Relaxed structures from a DFT study of these cases:
- a 2-atom Pt cluster on monolayer 1T-SnS2
- a single Pt adatom on monolayer 1T-SnS2
- a 3-atom Pt cluster on monolayer 1T-SnS2

They can include metastable forms and reference structures, such as a clean host or a free molecule. Learned potentials proposed many of the starting structures, and made any amorphous part.

A slab (PtS32Sn16), relaxed in r2SCAN+rVV10:
49
Lattice="14.6212 0 0 7.3106 12.6623 0 0 0 21.4" pbc="T T F"
S 10.965 2.293 1.824
S 16.293 11.517 1.823
S 20.262 11.515 1.823
S 3.656 2.112 2.002
S 7.287 2.125 2.007
S 14.646 2.125 2.004
S 5.482 5.275 2.005
S 9.136 5.274 2.042
S 12.794 5.277 2.036
S 16.45 5.276 2.002
S 7.308 8.44 2.041
S 10.964 8.44 2.043
S 14.622 8.442 2.036
S 18.277 8.414 2.007
S 9.139 11.607 2.036
S 12.794 11.608 2.036
Sn 10.968 0.001 2.536
Sn 0.039 0.033 3.509
Sn 3.655 0.015 3.494
Sn 7.273 0.032 3.512
Sn 1.843 3.175 3.476
Sn 5.468 3.174 3.478
Sn 9.091 3.179 3.517
Sn 12.842 3.182 3.51
Sn 3.655 6.315 3.478
Sn 7.297 6.323 3.501
Sn 10.965 6.329 3.514
Sn 14.634 6.324 3.495
Sn 5.471 9.45 3.516
Sn 16.458 9.449 3.512
Sn 9.136 9.497 3.514
Sn 12.794 9.497 3.512
S 3.655 4.221 4.948
S 10.968 4.188 4.947
S 7.284 10.57 4.947
S 14.648 10.567 4.946
Pt 10.969 0.004 5.019
S 1.872 1.076 4.961
S 5.438 1.075 4.963
S 8.969 1.148 5.02
S 12.965 1.153 5.015
S 7.27 4.246 4.967
S 14.662 4.249 4.961
S 5.485 7.339 4.966
S 16.444 7.338 4.963
S 9.133 7.383 4.971
S 12.799 7.383 4.968
S 18.273 10.361 5.019
S 10.966 10.558 4.968

A slab (PtS32Sn16), relaxed in PBEsol:
49
Lattice="14.5828 0 0 7.2914 12.629 0 0 0 21.3437" pbc="T T F"
S 10.937 2.296 1.804
S 16.239 11.48 1.805
S 20.217 11.48 1.804
S 3.646 2.106 1.99
S 7.265 2.12 1.991
S 14.609 2.12 1.991
S 5.467 5.261 1.989
S 9.113 5.261 2.017
S 12.761 5.261 2.018
S 16.407 5.261 1.99
S 7.291 8.419 2.017
S 10.937 8.42 2.023
S 14.584 8.419 2.019
S 18.228 8.389 1.991
S 9.114 11.579 2.018
S 12.76 11.579 2.019
Sn 10.937 0 2.513
Sn 0.038 0.032 3.502
Sn 3.645 0.015 3.489
Sn 7.253 0.033 3.503
Sn 1.838 3.166 3.473
Sn 5.453 3.166 3.473
Sn 9.067 3.176 3.501
Sn 12.806 3.175 3.501
Sn 3.646 6.297 3.473
Sn 7.279 6.307 3.487
Sn 10.937 6.313 3.501
Sn 14.596 6.307 3.488
Sn 5.461 9.422 3.501
Sn 16.414 9.422 3.502
Sn 9.113 9.473 3.501
Sn 12.761 9.473 3.502
S 10.937 4.18 4.946
S 7.265 10.539 4.946
S 14.61 10.54 4.946
S 1.864 1.073 4.966
S 5.426 1.073 4.966
S 8.957 1.147 5.018
S 12.914 1.143 5.016
S 3.646 4.21 4.953
S 7.252 4.236 4.965
S 14.621 4.236 4.965
S 5.472 7.32 4.965
S 16.402 7.32 4.966
S 9.109 7.364 4.965
S 12.765 7.364 4.965
S 18.231 10.339 5.018
S 10.937 10.53 4.965
Pt 18.226 12.626 5.009

A slab (PtS32Sn16), relaxed in rev-vdW-DF2:
49
Lattice="14.7316 0 0 7.3658 12.7579 0 0 0 21.5616" pbc="T T F"
S 11.048 2.314 1.824
S 16.41 11.6 1.825
S 20.419 11.6 1.824
S 3.683 2.128 2.014
S 7.338 2.142 2.015
S 14.759 2.142 2.014
S 5.523 5.315 2.014
S 9.206 5.316 2.043
S 12.892 5.315 2.043
S 16.574 5.315 2.014
S 7.365 8.504 2.043
S 11.049 8.506 2.048
S 14.733 8.504 2.043
S 18.415 8.473 2.015
S 9.208 11.697 2.043
S 12.89 11.697 2.044
Sn 11.049 0 2.529
Sn 0.04 0.033 3.538
Sn 3.683 0.016 3.525
Sn 7.326 0.034 3.539
Sn 1.857 3.199 3.507
Sn 5.509 3.199 3.508
Sn 9.159 3.209 3.538
Sn 12.938 3.208 3.537
Sn 3.683 6.361 3.507
Sn 7.353 6.371 3.524
Sn 11.049 6.378 3.537
Sn 14.745 6.371 3.524
Sn 5.517 9.516 3.537
Sn 16.582 9.517 3.538
Sn 9.206 9.569 3.537
Sn 12.891 9.569 3.538
S 1.884 1.085 5.012
S 5.481 1.085 5.012
S 11.049 4.223 4.993
S 3.683 4.253 4.998
S 7.326 4.28 5.012
S 14.771 4.279 5.012
S 5.528 7.394 5.012
S 9.202 7.439 5.012
S 12.896 7.439 5.012
S 16.57 7.394 5.012
S 7.339 10.647 4.993
S 11.049 10.638 5.013
S 14.759 10.647 4.993
Pt 18.411 12.755 5.048
S 9.048 1.159 5.069
S 13.046 1.155 5.068
S 18.417 10.444 5.07

A slab (Pt2S32Sn16), relaxed in r2SCAN+rVV10:
50
Lattice="14.6212 0 0 7.3106 12.6623 0 0 0 21.4" pbc="T T F"
S 3.914 2.26 1.389
S 14.425 2.068 1.808
S 9.004 11.458 1.808
S 16.414 5.461 1.864
S 12.936 11.485 1.864
S 7.38 2.147 1.978
S 10.991 2.145 2.043
S 5.549 5.317 1.978
S 7.353 8.445 2.043
S 18.253 8.44 2.012
S 16.436 11.587 2.013
S 20.041 11.571 2.012
S 9.206 5.315 2.067
S 14.584 8.42 2.135
S 12.819 5.285 2.156
S 10.987 8.46 2.156
Sn 3.636 0.057 2.526
Sn 1.867 3.12 2.526
Sn 5.598 3.232 3.441
Sn 7.325 0.027 3.454
Sn 10.928 0.005 3.482
Sn 9.189 3.19 3.508
Sn 3.686 6.33 3.454
Sn 7.357 6.363 3.508
Sn 5.469 9.462 3.482
Sn 16.439 9.491 3.519
Sn 21.825 12.6 3.535
Sn 12.815 3.159 3.583
Sn 10.98 6.339 3.624
Sn 14.628 6.313 3.633
Sn 9.143 9.519 3.583
Sn 12.781 9.512 3.633
S 9.118 1.063 4.95
S 5.592 1.165 4.944
S 3.805 4.26 4.945
S 5.479 7.366 4.95
Pt 3.397 0.426 5.035
S 12.649 1.071 4.996
Pt 2.068 2.729 5.036
S 10.99 4.216 5.041
S 7.374 4.257 4.958
S 9.146 7.41 5.041
S 16.494 7.363 4.981
S 7.252 10.419 4.996
S 18.259 10.542 4.956
S 14.623 10.603 4.981
S 14.699 4.155 5.058
S 12.809 7.395 5.101
S 10.948 10.652 5.058
S 1.234 0.713 5.595

A slab (Pt2S32Sn16), relaxed in PBEsol:
50
Lattice="14.5828 0 0 7.2914 12.629 0 0 0 21.3437" pbc="T T F"
S 3.918 2.262 1.415
S 14.369 2.013 1.813
S 16.373 5.479 1.837
S 8.928 11.437 1.813
S 12.931 11.44 1.837
S 7.356 2.142 1.971
S 10.976 2.151 2.031
S 5.533 5.3 1.971
S 7.35 8.43 2.032
S 18.197 8.408 1.985
S 20 11.547 1.967
S 16.38 11.554 1.985
S 9.189 5.305 2.067
S 12.782 5.263 2.148
S 10.949 8.438 2.148
S 14.544 8.397 2.108
Sn 3.64 0.034 2.515
Sn 1.85 3.135 2.515
Sn 7.31 0.027 3.449
Sn 5.583 3.223 3.444
Sn 3.679 6.317 3.45
Sn 10.893 0.003 3.46
Sn 9.165 3.183 3.515
Sn 7.339 6.345 3.515
Sn 5.449 9.433 3.46
Sn 16.395 9.466 3.5
Sn 21.757 12.562 3.465
Sn 12.772 3.15 3.589
Sn 10.952 6.323 3.631
Sn 14.592 6.303 3.62
Sn 9.114 9.486 3.589
Sn 12.755 9.485 3.62
S 5.573 1.156 4.949
S 3.787 4.248 4.949
S 18.21 10.514 4.942
Pt 3.395 0.409 5.028
S 12.657 1.038 4.975
S 9.1 1.052 4.956
Pt 2.051 2.735 5.028
S 14.678 4.128 5.049
S 7.35 4.244 4.976
S 5.462 7.355 4.956
S 16.46 7.351 4.978
S 7.228 10.442 4.975
S 10.914 10.648 5.05
S 14.596 10.579 4.978
S 10.967 4.203 5.062
S 9.123 7.396 5.062
S 12.77 7.373 5.108
S 1.21 0.699 5.498

A slab (Pt2S32Sn16), relaxed in rev-vdW-DF2:
50
Lattice="14.7316 0 0 7.3658 12.7579 0 0 0 21.5616" pbc="T T F"
S 3.941 2.275 1.401
S 14.526 2.09 1.808
S 9.073 11.535 1.808
S 16.535 5.514 1.867
S 13.043 11.563 1.867
S 7.437 2.165 1.983
S 5.593 5.358 1.983
S 18.389 8.504 2.016
S 16.56 11.674 2.016
S 20.187 11.655 2.008
S 11.077 2.162 2.052
S 9.276 5.356 2.08
S 7.411 8.512 2.052
S 14.692 8.482 2.146
S 12.915 5.324 2.172
S 11.069 8.522 2.172
Sn 3.668 0.046 2.537
Sn 1.874 3.154 2.537
Sn 7.383 0.027 3.477
Sn 11.012 0.005 3.506
Sn 9.259 3.214 3.538
Sn 5.642 3.258 3.466
Sn 3.715 6.381 3.477
Sn 7.413 6.412 3.538
Sn 5.51 9.534 3.506
Sn 16.564 9.564 3.544
Sn 21.989 12.695 3.542
Sn 12.91 3.181 3.615
Sn 9.21 9.59 3.615
Sn 11.061 6.386 3.66
Sn 14.738 6.363 3.666
Sn 12.88 9.582 3.666
S 9.188 1.069 4.995
S 12.748 1.075 5.042
S 5.631 1.169 4.99
S 3.827 4.292 4.99
S 7.427 4.288 5.007
S 5.519 7.423 4.995
S 16.622 7.421 5.028
S 7.304 10.503 5.042
S 18.398 10.622 4.999
S 14.738 10.685 5.028
Pt 3.429 0.423 5.074
Pt 2.081 2.758 5.074
S 11.073 4.245 5.093
S 14.816 4.181 5.109
S 9.213 7.467 5.093
S 11.029 10.741 5.109
S 12.904 7.45 5.156
S 1.251 0.722 5.626

A slab (Pt3S32Sn16), relaxed in r2SCAN+rVV10:
51
Lattice="14.6212 0 0 7.3106 12.6623 0 0 0 21.4" pbc="T T F"
S 3.915 2.26 1.313
S 14.368 2.258 1.304
S 9.139 11.314 1.304
S 16.45 5.507 1.859
S 12.994 11.492 1.859
S 19.906 11.493 1.855
S 7.335 2.123 2.107
S 10.942 2.123 2.105
S 5.506 5.292 2.107
S 9.139 5.276 2.133
S 12.772 5.291 2.108
S 7.309 8.415 2.106
S 10.968 8.416 2.108
S 14.603 8.431 2.128
S 18.292 8.433 2.123
S 16.449 11.625 2.123
Sn 0.052 0.03 2.379
Sn 3.604 0.029 2.382
Sn 1.827 3.107 2.382
Sn 7.285 0.016 3.573
Sn 10.991 0.016 3.57
Sn 5.497 3.174 3.561
Sn 9.137 3.173 3.611
Sn 12.777 3.175 3.562
Sn 3.656 6.301 3.573
Sn 7.317 6.327 3.611
Sn 10.959 6.327 3.611
Sn 14.62 6.301 3.576
Sn 5.509 9.51 3.57
Sn 9.138 9.477 3.562
Sn 12.767 9.511 3.576
Sn 16.449 9.497 3.559
Pt 0.512 0.296 4.856
Pt 3.141 0.296 4.857
Pt 1.827 2.572 4.857
S 5.422 1.081 5.002
S 9.138 1.052 5.047
S 12.856 1.08 4.999
S 3.647 4.155 5.002
S 14.63 4.156 5.001
S 5.48 7.388 5.047
S 16.449 7.358 5.016
S 7.363 10.594 4.999
S 10.914 10.592 5.002
S 14.597 10.566 5.016
S 18.302 10.567 5.014
S 7.3 4.215 5.058
S 10.973 4.214 5.059
S 9.136 7.396 5.059
S 12.793 7.386 5.05
S 1.826 1.054 6.699

A slab (Pt3S32Sn16), relaxed in PBEsol:
51
Lattice="14.5828 0 0 7.2914 12.629 0 0 0 21.3437" pbc="T T F"
S 3.916 2.261 1.312
S 14.314 2.26 1.31
S 9.115 11.266 1.31
S 16.405 5.508 1.84
S 12.972 11.454 1.84
S 19.839 11.454 1.839
S 7.319 2.113 2.086
S 10.91 2.114 2.087
S 5.49 5.282 2.086
S 9.114 5.262 2.117
S 12.739 5.281 2.087
S 7.285 8.391 2.087
S 10.943 8.392 2.088
S 14.566 8.41 2.108
S 18.245 8.41 2.107
S 16.405 11.596 2.107
Sn 0.047 0.027 2.384
Sn 3.599 0.026 2.385
Sn 1.823 3.104 2.385
Sn 5.478 3.162 3.537
Sn 12.749 3.163 3.539
Sn 9.114 9.459 3.539
Sn 7.265 0.014 3.563
Sn 10.963 0.014 3.563
Sn 9.114 3.165 3.6
Sn 3.645 6.285 3.563
Sn 7.298 6.31 3.6
Sn 10.93 6.311 3.6
Sn 14.584 6.285 3.564
Sn 5.493 9.487 3.563
Sn 12.735 9.488 3.564
Sn 16.406 9.472 3.552
Pt 0.497 0.287 4.87
Pt 3.149 0.287 4.871
Pt 1.823 2.584 4.871
S 9.114 1.05 5.045
S 5.393 1.075 5
S 12.836 1.074 5
S 3.627 4.133 5.001
S 14.602 4.133 5.001
S 7.274 4.199 5.05
S 16.406 7.341 5.019
S 5.466 7.368 5.045
S 12.762 7.368 5.046
S 14.561 10.537 5.019
S 18.251 10.537 5.018
S 7.348 10.579 5.001
S 10.88 10.579 5.001
S 10.954 4.2 5.051
S 9.114 7.386 5.051
S 1.823 1.053 6.67

A slab (Pt3S32Sn16), relaxed in rev-vdW-DF2:
51
Lattice="14.7316 0 0 7.3658 12.7579 0 0 0 21.5616" pbc="T T F"
S 3.952 2.282 1.315
S 14.465 2.281 1.313
S 9.208 11.386 1.313
S 16.573 5.565 1.86
S 13.106 11.57 1.86
S 20.041 11.571 1.86
S 7.393 2.133 2.114
S 11.022 2.134 2.114
S 5.544 5.336 2.114
S 9.207 5.316 2.148
S 12.871 5.335 2.115
S 7.359 8.479 2.114
S 11.055 8.479 2.115
S 14.716 8.496 2.133
S 18.43 8.496 2.132
S 16.573 11.713 2.132
Sn 0.046 0.026 2.394
Sn 3.638 0.026 2.394
Sn 1.841 3.138 2.394
Sn 7.342 0.012 3.6
Sn 11.072 0.012 3.6
Sn 5.537 3.197 3.58
Sn 9.207 3.196 3.64
Sn 12.876 3.197 3.583
Sn 3.682 6.352 3.6
Sn 7.371 6.375 3.64
Sn 11.043 6.376 3.639
Sn 14.733 6.352 3.601
Sn 5.546 9.582 3.6
Sn 9.207 9.553 3.583
Sn 12.868 9.583 3.601
Sn 16.573 9.569 3.588
Pt 0.508 0.293 4.899
Pt 3.176 0.293 4.899
Pt 1.842 2.604 4.899
S 5.453 1.083 5.051
S 9.207 1.061 5.097
S 12.963 1.081 5.051
S 3.664 4.181 5.051
S 7.354 4.246 5.103
S 11.06 4.247 5.103
S 14.751 4.18 5.051
S 5.522 7.443 5.097
S 12.892 7.443 5.097
S 16.573 7.417 5.069
S 9.208 7.455 5.103
S 14.71 10.644 5.069
S 18.437 10.645 5.069
S 7.418 10.685 5.051
S 10.996 10.685 5.052
S 1.842 1.063 6.72
